Relaxed point defects in Cu3AsS4 (I-42m)

Each is one defect in a periodic cell, named by the atoms that it adds and removes. Nearby atoms may have rearranged, and its site needn't be the most stable one. Unless it was free, the lattice is the bulk crystal's, which may come from another functional.

One S vacancy (As6Cu18S23, charge -2), loosely relaxed in r2SCAN:
47
Lattice="2.6293 -7.888 -5.2417 2.6293 7.888 -5.2417 7.888 -2.6293 5.2417" pbc="T T T"
Cu 5.246 -2.689 -7.902
Cu 4.906 2.845 -7.563
Cu 8.142 -0.326 -7.516
S 6.501 -1.362 -6.592
S 3.883 1.218 -6.575
S 4.031 -3.981 -6.512
Cu 2.7 -2.6 -5.255
Cu 7.936 -2.586 -5.264
Cu 2.685 2.654 -5.266
As 5.285 0.012 -5.21
Cu 7.906 2.608 -5.211
As 5.151 -5.397 -5.103
S 6.573 -3.952 -4.056
S 3.978 3.987 -3.97
S 11.753 -4.028 -3.889
S 3.955 -1.277 -3.895
S 9.198 -1.279 -3.921
S 6.587 1.351 -3.866
Cu 7.825 -5.264 -2.713
Cu 5.279 -2.683 -2.695
Cu 10.441 -2.674 -2.661
Cu 7.859 -0.009 -2.595
Cu 2.661 0.103 -2.644
Cu 5.265 2.71 -2.629
S 6.535 -6.51 -1.357
S 4.054 -4.099 -1.445
S 9.22 1.328 -1.366
S 9.312 -9.192 -1.33
S 9.141 -3.975 -1.326
S 6.556 -1.371 -1.329
S 1.35 -1.19 -1.316
S 3.927 1.435 -1.313
S 6.615 3.971 -1.347
Cu 10.179 4.918 -0.263
As 2.708 -2.63 -0.083
As 7.86 2.585 -0.052
As 7.916 -7.862 -0.023
As 7.896 -2.628 0.001
Cu 5.257 0.06 -0.049
S 9.242 -6.506 1.326
S 6.569 -3.923 1.311
S 3.968 -1.257 1.318
S 9.235 -1.265 1.291
S 6.582 1.311 1.314
Cu 5.295 -2.565 2.628
Cu 7.979 0.042 2.618
Cu 7.954 -5.186 2.656

One Cu vacancy (As6Cu17S24, charge -1), loosely relaxed in r2SCAN:
47
Lattice="2.6293 -7.888 -5.2417 2.6293 7.888 -5.2417 7.888 -2.6293 5.2417" pbc="T T T"
Cu 5.218 -2.641 -7.904
S 6.544 -1.292 -6.608
S 3.976 1.266 -6.585
S 3.984 -3.974 -6.549
Cu 7.909 -2.612 -5.281
As 5.276 -0.008 -5.255
As 5.263 -5.268 -5.198
Cu 2.645 -2.631 -5.233
Cu 2.639 2.597 -5.241
S 3.963 -6.553 -4
S 11.815 -3.968 -3.983
S 6.591 -3.919 -3.942
S 3.963 -1.283 -3.921
S 9.211 -1.274 -3.944
S 6.563 1.302 -3.921
S 3.962 3.949 -3.941
Cu 5.262 -7.861 -2.671
Cu 2.649 -5.275 -2.666
Cu 10.526 -2.652 -2.671
Cu 7.876 -5.244 -2.613
Cu 5.263 -2.635 -2.623
Cu 2.605 -0.012 -2.602
Cu 7.872 0 -2.609
Cu 5.256 2.619 -2.613
Cu 10.551 2.617 -2.594
Cu 7.866 5.287 -2.601
S 9.16 -9.176 -1.278
S 6.569 -6.584 -1.313
S 3.945 -3.967 -1.323
S 9.191 -3.913 -1.323
S 1.359 -1.367 -1.276
S 6.596 -1.355 -1.305
S 3.91 1.339 -1.314
S 9.173 1.328 -1.304
S 6.611 3.888 -1.317
As 7.901 -7.896 -0.039
Cu 5.292 -5.241 0.033
As 2.629 -2.647 -0.042
As 7.895 -2.643 0.025
Cu 5.253 -0.004 0
As 7.9 2.621 0.052
S 9.184 -6.588 1.31
S 3.918 -1.343 1.304
S 9.177 -1.325 1.34
S 6.559 1.315 1.331
S 6.596 -3.912 1.363
Cu 7.866 -0.001 2.66

One As vacancy (As5Cu18S24, charge -5), relaxed in r2SCAN:
47
Lattice="2.6293 -7.888 -5.2417 2.6293 7.888 -5.2417 7.888 -2.6293 5.2417" pbc="T T T"
Cu 5.251 -0.025 -10.412
Cu 5.146 2.605 -7.91
Cu 5.336 -2.574 -7.836
Cu 7.858 -0.064 -7.82
S 3.958 -3.93 -6.576
S 3.999 1.307 -6.562
S 6.57 -1.308 -6.542
Cu 7.83 -2.611 -5.265
Cu 2.717 2.615 -5.343
As 5.273 -5.281 -5.24
Cu 2.724 -2.536 -5.222
As 10.507 -0.046 -5.224
Cu 7.743 2.541 -5.199
S 3.944 -6.566 -3.87
S 6.57 -3.929 -3.879
S 3.978 -1.254 -3.949
S 6.503 1.235 -3.942
S 3.907 3.927 -3.929
S 11.845 -3.893 -3.802
S 9.072 -1.368 -3.846
Cu 5.322 2.611 -2.708
Cu 7.873 -5.269 -2.612
Cu 5.15 -2.603 -2.648
Cu 10.545 -2.509 -2.573
Cu 2.645 -0.059 -2.649
Cu 7.792 0.037 -2.645
S 9.314 -9.286 -1.375
S 3.95 -4.024 -1.359
S 3.963 1.32 -1.382
S 6.55 -6.561 -1.284
S 9.199 -3.918 -1.348
S 6.578 -1.375 -1.343
S 1.248 -1.287 -1.326
S 9.204 1.28 -1.345
S 6.526 3.964 -1.323
As 2.669 -2.636 -0.013
Cu 5.294 -0.014 -0.041
As 7.92 2.657 0.004
As 7.895 -2.656 0.068
S 9.246 -6.486 1.262
S 6.469 -4.052 1.31
S 9.322 -1.239 1.305
S 6.558 1.297 1.332
S 4.031 -1.22 1.372
Cu 7.883 -5.265 2.598
Cu 5.265 -2.641 2.604
Cu 7.946 -0.023 2.605

One interstitial S atom (As6Cu18S25, charge -2), loosely relaxed in r2SCAN:
49
Lattice="2.6293 -7.888 -5.2417 2.6293 7.888 -5.2417 7.888 -2.6293 5.2417" pbc="T T T"
Cu 5.229 -2.604 -7.839
S 3.963 -3.979 -6.625
S 6.584 -1.294 -6.577
S 3.981 1.362 -6.508
Cu 7.819 -2.729 -5.351
Cu 2.682 -2.601 -5.343
As 5.278 -0.015 -5.284
As 10.514 -0.041 -5.261
As 5.305 -5.228 -5.235
Cu 7.811 2.677 -5.152
As 5.231 5.204 -5.2
Cu 2.791 2.415 -4.928
S 9.216 -1.453 -4.07
S 3.978 -1.334 -3.971
S 3.981 -6.551 -3.944
S 6.593 -3.912 -3.862
S 6.527 1.258 -3.903
S 11.991 -3.732 -3.784
S 3.932 3.947 -3.826
S 8.891 -6.737 -3.582
Cu 7.846 -0.192 -2.841
Cu 5.282 -7.888 -2.648
Cu 2.642 -5.257 -2.648
Cu 5.273 -2.606 -2.581
Cu 10.535 -2.491 -2.57
Cu 2.721 -0.079 -2.595
Cu 5.257 2.555 -2.606
Cu 7.715 -5.234 -2.402
S 9.463 1.095 -1.859
S 6.573 3.934 -1.453
S 9.188 -3.904 -1.367
S 9.182 -9.277 -1.283
S 3.925 -3.928 -1.319
S 1.354 -1.348 -1.313
S 6.593 -1.289 -1.317
S 3.958 1.284 -1.29
S 6.443 -6.623 -1.188
As 7.922 -2.615 -0.007
Cu 0.083 -0.01 0.004
Cu 5.288 -0.01 0.039
S 8.553 1.193 -0.048
As 7.46 3.058 0.531
S 9.313 -6.593 1.203
S 6.606 -3.907 1.312
S 3.927 -1.33 1.292
S 9.192 -1.429 1.468
Cu 8.067 -5.182 2.451
Cu 5.262 -2.614 2.589
Cu 7.854 -0.064 2.701

One interstitial Cu atom (As6Cu19S24, charge +1), loosely relaxed in r2SCAN:
49
Lattice="2.6293 -7.888 -5.2417 2.6293 7.888 -5.2417 7.888 -2.6293 5.2417" pbc="T T T"
Cu 5.248 -2.624 -7.884
Cu 5.253 2.599 -7.862
S 3.975 -3.956 -6.559
S 6.552 -1.302 -6.565
S 3.972 1.267 -6.559
As 5.28 -5.255 -5.255
As 5.213 5.197 -5.307
Cu 2.655 -2.636 -5.221
Cu 7.896 -2.637 -5.235
As 5.269 -0.009 -5.243
Cu 7.8 2.698 -5.185
As 10.517 -0.022 -5.081
S 3.918 3.946 -3.96
S 3.967 -6.537 -3.94
S 6.56 -3.954 -3.922
S 11.841 -3.926 -3.942
S 3.957 -1.276 -3.929
S 9.178 -1.332 -3.865
S 6.553 1.295 -3.921
Cu 7.891 -7.894 -2.672
Cu 5.271 2.664 -2.656
Cu 5.245 -7.872 -2.622
Cu 7.87 -5.233 -2.598
Cu 10.526 -2.652 -2.609
Cu 5.26 -2.62 -2.641
Cu 2.622 0.025 -2.639
Cu 7.863 0.006 -2.606
S 3.916 -3.933 -1.365
S 1.35 -1.357 -1.372
S 3.929 1.36 -1.353
S 9.2 -9.207 -1.252
S 9.187 -3.924 -1.296
S 6.587 -1.347 -1.327
S 9.189 1.344 -1.348
S 6.599 3.944 -1.338
S 6.579 -6.596 -1.237
As 7.943 2.681 -0.057
As 7.884 -2.629 0.002
Cu 0.125 -0.07 0.036
Cu 5.265 0.012 -0.013
Cu 10.497 -0.035 -0.018
S 6.58 -3.92 1.31
S 3.881 -1.34 1.262
S 9.168 -1.316 1.317
S 6.616 1.388 1.284
S 9.215 -6.578 1.363
Cu 7.887 -5.251 2.598
Cu 5.245 -2.61 2.587
Cu 7.894 0.013 2.634

One interstitial As atom (As7Cu18S24, charge +1), loosely relaxed in r2SCAN:
49
Lattice="2.6293 -7.888 -5.2417 2.6293 7.888 -5.2417 7.888 -2.6293 5.2417" pbc="T T T"
Cu 5.114 -2.58 -7.94
Cu 7.872 -0.004 -7.863
S 3.936 -3.985 -6.554
S 6.54 -1.321 -6.581
S 4.061 1.291 -6.449
As 5.322 -5.229 -5.266
Cu 7.832 -2.617 -5.251
As 5.293 -0.076 -5.208
As 10.496 -0.001 -5.226
Cu 7.878 2.585 -5.194
As 5.247 5.183 -5.219
Cu 2.711 2.454 -5.098
S 9.205 -1.373 -3.98
S 4.039 -6.465 -3.929
S 6.624 -3.968 -3.917
S 3.953 -1.383 -3.928
S 6.576 1.237 -3.87
S 3.961 3.945 -3.853
S 11.961 -3.485 -3.728
Cu 7.72 -0.289 -2.701
Cu 2.614 -5.253 -2.634
Cu 7.901 -5.3 -2.639
Cu 5.223 -2.737 -2.646
Cu 2.669 -0.132 -2.558
Cu 5.362 2.625 -2.599
Cu 10.439 -2.478 -2.465
Cu 10.326 2.494 -2.467
S 9.243 0.774 -1.452
S 3.932 1.337 -1.38
S 6.53 4.112 -1.383
S 9.124 -9.196 -1.303
S 6.579 -6.612 -1.306
S 3.921 -3.996 -1.286
S 9.197 -3.969 -1.338
S 1.331 -1.452 -1.3
S 6.519 -1.504 -1.287
As 8.564 3.632 -0.516
Cu 5.241 -0.05 -0.133
Cu 0.185 0.124 -0.052
Cu 10.464 -5.33 0.024
As 7.873 -2.757 0.045
As 8.546 1.521 0.613
S 3.834 -1.261 1.206
S 6.448 1.118 1.33
S 9.141 -6.594 1.372
S 6.527 -3.979 1.386
S 9.187 -1.518 1.406
Cu 5.161 -2.481 2.454
Cu 7.868 -0.126 2.67

S in place of one Cu atom (As6Cu17S25, charge +1), loosely relaxed in r2SCAN:
48
Lattice="2.6293 -7.888 -5.2417 2.6293 7.888 -5.2417 7.888 -2.6293 5.2417" pbc="T T T"
Cu 5.186 -2.652 -7.94
Cu 7.933 -0.082 -7.792
Cu 5.14 2.627 -7.786
S 3.963 -3.96 -6.565
S 6.487 -1.322 -6.613
S 3.903 1.217 -6.564
As 5.428 -5.098 -5.308
Cu 7.936 -2.544 -5.314
S 3.159 -7.407 -5.247
Cu 2.638 -2.624 -5.231
As 5.261 -0.014 -5.247
As 10.437 0.063 -5.227
Cu 7.842 2.593 -5.204
As 5.307 5.122 -5.214
S 11.659 -4.064 -3.939
S 6.658 -3.847 -3.938
S 3.984 -1.302 -3.934
S 9.191 -1.269 -3.93
S 6.54 1.279 -3.898
S 3.915 3.908 -3.922
S 4.068 -6.44 -3.818
Cu 10.438 -2.67 -2.663
Cu 7.873 -5.227 -2.634
Cu 5.283 -2.646 -2.624
Cu 2.624 -0.036 -2.644
Cu 7.863 -0.013 -2.599
Cu 5.257 2.618 -2.628
Cu 10.507 2.586 -2.604
Cu 7.874 5.3 -2.589
S 9.033 -8.983 -1.393
S 3.976 -4.008 -1.358
S 1.508 -1.549 -1.383
S 6.54 -6.535 -1.327
S 9.158 -3.934 -1.293
S 6.587 -1.364 -1.305
S 3.915 1.316 -1.329
S 9.141 1.307 -1.288
S 6.579 3.902 -1.326
As 7.864 -2.66 0.036
Cu 10.498 -0.056 0.009
Cu 5.237 -0.031 -0.026
As 7.817 2.576 0.023
S 9.188 -6.588 1.306
S 3.913 -1.347 1.301
S 6.495 1.294 1.301
S 6.558 -3.94 1.366
S 9.168 -1.363 1.355
Cu 7.9 0.044 2.565

Cu in place of one S atom (As6Cu19S23, charge +1), loosely relaxed in r2SCAN:
48
Lattice="2.6293 -7.888 -5.2417 2.6293 7.888 -5.2417 7.888 -2.6293 5.2417" pbc="T T T"
Cu 5.259 -2.678 -7.874
Cu 8.086 -0.221 -7.653
Cu 5.012 2.804 -7.637
S 6.487 -1.265 -6.617
S 3.924 1.232 -6.595
S 4.02 -3.987 -6.538
Cu 2.697 -2.62 -5.268
Cu 7.866 -2.602 -5.32
Cu 2.651 2.617 -5.256
As 5.265 0.031 -5.2
As 5.255 5.263 -5.223
As 5.175 -5.359 -5.142
S 6.548 -3.95 -4.002
S 9.196 -1.286 -3.959
S 11.801 -3.998 -3.889
S 3.981 -1.273 -3.921
S 6.583 1.341 -3.919
S 3.963 3.95 -3.937
Cu 3.815 -6.702 -3.747
Cu 7.87 -5.216 -2.694
Cu 5.286 -2.66 -2.652
Cu 10.449 -2.664 -2.678
Cu 2.663 0.047 -2.633
Cu 7.868 -0.002 -2.619
Cu 5.257 2.642 -2.618
S 9.229 -9.143 -1.357
S 6.633 -6.562 -1.327
S 3.945 -3.913 -1.339
S 9.185 -3.946 -1.328
S 6.595 -1.352 -1.336
S 1.375 -1.286 -1.313
S 9.194 1.342 -1.349
S 3.914 1.378 -1.296
S 6.613 3.934 -1.338
Cu 10.275 5.052 -0.195
As 7.911 -7.888 0.008
Cu 5.282 -5.219 0.012
As 7.919 -2.618 -0.015
Cu 5.3 0.043 -0.043
As 7.889 2.614 -0.035
S 9.248 -6.55 1.294
S 6.619 -3.899 1.314
S 3.963 -1.279 1.283
S 9.205 -1.309 1.319
S 6.605 1.36 1.293
Cu 7.945 -5.23 2.623
Cu 5.267 -2.6 2.606
Cu 7.941 0.065 2.601

Cu in place of one S atom (As6Cu19S23, charge -1), relaxed in r2SCAN:
48
Lattice="2.6293 -7.888 -5.2417 2.6293 7.888 -5.2417 7.888 -2.6293 5.2417" pbc="T T T"
Cu 5.174 -2.673 -7.898
Cu 8.096 -0.347 -7.462
Cu 4.969 2.705 -7.535
S 6.408 -1.32 -6.6
S 3.982 -3.981 -6.519
S 3.83 1.2 -6.501
Cu 8.024 -2.451 -5.42
As 5.3 -5.298 -5.198
Cu 2.668 -2.638 -5.194
As 5.246 0.025 -5.165
Cu 2.667 2.713 -5.212
Cu 7.94 2.644 -5.064
S 6.721 -3.831 -4.178
S 3.976 4.075 -3.95
S 11.711 -4.007 -3.882
S 3.959 -1.293 -3.866
S 9.276 -1.258 -3.94
S 6.586 1.324 -3.856
Cu 4.825 -5.945 -2.994
Cu 7.833 -5.207 -2.758
Cu 5.337 -2.693 -2.76
Cu 5.264 2.722 -2.664
Cu 10.406 -2.705 -2.599
Cu 7.886 -0.036 -2.596
Cu 2.634 0.076 -2.637
S 4.236 -4.314 -1.629
S 6.467 -6.453 -1.424
S 3.969 1.397 -1.37
S 6.662 3.96 -1.41
S 9.275 -9.128 -1.268
S 9.129 -4.008 -1.282
S 6.56 -1.384 -1.332
S 9.189 1.347 -1.342
S 1.325 -1.164 -1.225
Cu 10.154 4.983 -0.206
As 2.696 -2.605 -0.106
As 7.949 -7.796 0.016
As 7.893 -2.625 -0.002
Cu 5.235 0.002 -0.03
As 7.845 2.604 -0.048
S 9.194 -1.288 1.299
S 3.872 -1.23 1.321
S 6.56 1.324 1.283
S 9.276 -6.557 1.43
S 6.605 -3.868 1.371
Cu 5.281 -2.465 2.601
Cu 7.926 0.055 2.598
Cu 7.962 -5.186 2.696

Cu in place of one S atom (As6Cu19S23, charge -3), loosely relaxed in r2SCAN:
48
Lattice="2.6293 -7.888 -5.2417 2.6293 7.888 -5.2417 7.888 -2.6293 5.2417" pbc="T T T"
Cu 5.149 -2.691 -7.948
Cu 4.984 2.718 -7.564
Cu 8.021 -0.352 -7.481
S 6.352 -1.352 -6.605
S 3.779 1.201 -6.603
S 4.018 -3.976 -6.486
Cu 7.951 -2.418 -5.427
Cu 2.675 2.658 -5.257
As 5.33 -5.287 -5.179
Cu 2.708 -2.599 -5.187
As 5.237 0.079 -5.182
Cu 7.933 2.646 -5.034
S 6.723 -3.808 -4.135
S 11.607 -4.133 -3.962
S 9.245 -1.281 -3.97
S 3.954 4.068 -3.992
S 3.982 -1.292 -3.84
S 6.637 1.35 -3.776
Cu 4.794 -5.955 -2.997
Cu 7.765 -5.202 -2.693
Cu 10.385 -2.76 -2.67
Cu 5.373 -2.666 -2.679
Cu 5.305 2.798 -2.684
Cu 2.702 0.088 -2.584
Cu 7.943 -0.021 -2.542
S 4.243 -4.321 -1.625
S 6.388 -6.478 -1.406
S 9.367 1.312 -1.426
S 4.035 1.45 -1.351
S 6.611 4.139 -1.446
S 9.142 -4.047 -1.304
S 6.573 -1.324 -1.316
S 9.285 -9.161 -1.242
S 1.337 -1.14 -1.205
As 7.701 2.456 -0.158
Cu 10.073 4.877 -0.232
As 2.687 -2.612 -0.1
As 7.94 -7.824 0.011
As 7.945 -2.605 0.021
Cu 5.266 0.019 0.011
S 3.827 -1.199 1.293
S 9.33 -6.546 1.384
S 6.609 -3.864 1.38
S 9.278 -1.248 1.368
S 6.465 1.233 1.495
Cu 5.302 -2.427 2.531
Cu 8.045 -5.144 2.636
Cu 7.974 0.044 2.646

Cu in place of one As atom (As5Cu19S24, charge -4), loosely relaxed in r2SCAN:
48
Lattice="2.6293 -7.888 -5.2417 2.6293 7.888 -5.2417 7.888 -2.6293 5.2417" pbc="T T T"
Cu 5.274 -0.002 -10.432
Cu 5.311 -2.588 -7.856
Cu 7.874 -0.035 -7.854
Cu 5.182 2.638 -7.921
S 3.959 -3.927 -6.578
S 6.554 -1.283 -6.563
S 4.005 1.285 -6.605
Cu 2.682 -2.572 -5.254
Cu 7.832 -2.624 -5.266
Cu 2.704 2.589 -5.332
As 5.276 -5.261 -5.241
Cu 5.264 -0.003 -5.218
As 10.52 -0.033 -5.239
Cu 7.821 2.592 -5.197
As 5.282 5.24 -5.228
S 3.954 -6.547 -3.889
S 6.572 -3.914 -3.877
S 3.941 -1.303 -3.915
S 9.096 -1.346 -3.89
S 6.553 1.287 -3.891
S 3.888 3.907 -3.921
S 11.885 -3.88 -3.829
Cu 5.268 2.617 -2.66
Cu 7.869 -5.268 -2.623
Cu 5.176 -2.632 -2.614
Cu 10.54 -2.554 -2.639
Cu 2.619 -0.039 -2.636
Cu 7.82 -0.008 -2.623
Cu 10.512 2.614 -2.614
Cu 7.887 5.251 -2.618
S 9.296 -9.265 -1.363
S 9.22 -3.936 -1.369
S 3.944 1.302 -1.364
S 6.549 -6.567 -1.293
S 3.949 -4.019 -1.336
S 6.559 -1.362 -1.333
S 1.273 -1.305 -1.314
S 9.191 1.272 -1.339
S 6.54 3.94 -1.323
As 7.903 -2.662 0.049
Cu 5.263 -0.018 -0.024
As 7.913 2.647 0.023
S 9.218 -6.5 1.281
S 6.505 -4.018 1.348
S 9.3 -1.255 1.31
S 6.539 1.28 1.333
S 4.014 -1.249 1.372
Cu 7.939 -0.008 2.604

Cu in place of one As atom (As5Cu19S24, charge -3, atomic moments summing to 0.8 μB), loosely relaxed in r2SCAN:
48
Lattice="2.6293 -7.888 -5.2417 2.6293 7.888 -5.2417 7.888 -2.6293 5.2417" pbc="T T T"
Cu 5.254 -0.017 -10.419
Cu 5.176 2.626 -7.884
Cu 5.319 -2.598 -7.843
Cu 7.875 -0.053 -7.846
S 3.968 -3.944 -6.561
S 6.548 -1.285 -6.553
S 3.99 1.281 -6.577
Cu 2.671 -2.575 -5.251
Cu 7.837 -2.636 -5.287
As 5.271 -5.284 -5.242
Cu 5.279 0.014 -5.218
As 10.514 -0.032 -5.211
Cu 7.833 2.59 -5.215
As 5.279 5.23 -5.219
S 3.949 -6.548 -3.867
S 6.563 -3.932 -3.901
S 3.938 -1.287 -3.928
S 9.1 -1.343 -3.903
S 6.569 1.309 -3.893
S 3.888 3.906 -3.925
S 11.867 -3.9 -3.798
Cu 5.186 -2.624 -2.665
Cu 5.274 2.629 -2.669
Cu 7.879 -5.258 -2.634
Cu 10.532 -2.543 -2.63
Cu 2.621 -0.042 -2.632
Cu 7.817 -0.011 -2.634
Cu 10.514 2.615 -2.613
S 9.199 -3.913 -1.354
S 3.947 1.308 -1.367
S 9.266 -9.237 -1.34
S 6.585 -6.582 -1.299
S 3.951 -3.981 -1.338
S 6.564 -1.371 -1.345
S 1.296 -1.323 -1.287
S 9.172 1.29 -1.343
S 6.558 3.932 -1.326
Cu 10.553 -0.032 -0.095
As 7.895 -2.646 0.031
Cu 5.265 -0.016 -0.023
As 7.922 2.655 0.007
S 9.214 -6.521 1.287
S 6.541 -3.995 1.324
S 9.272 -1.286 1.312
S 6.577 1.31 1.306
S 3.999 -1.272 1.356
Cu 5.269 -2.64 2.621
Cu 7.94 -0.01 2.613
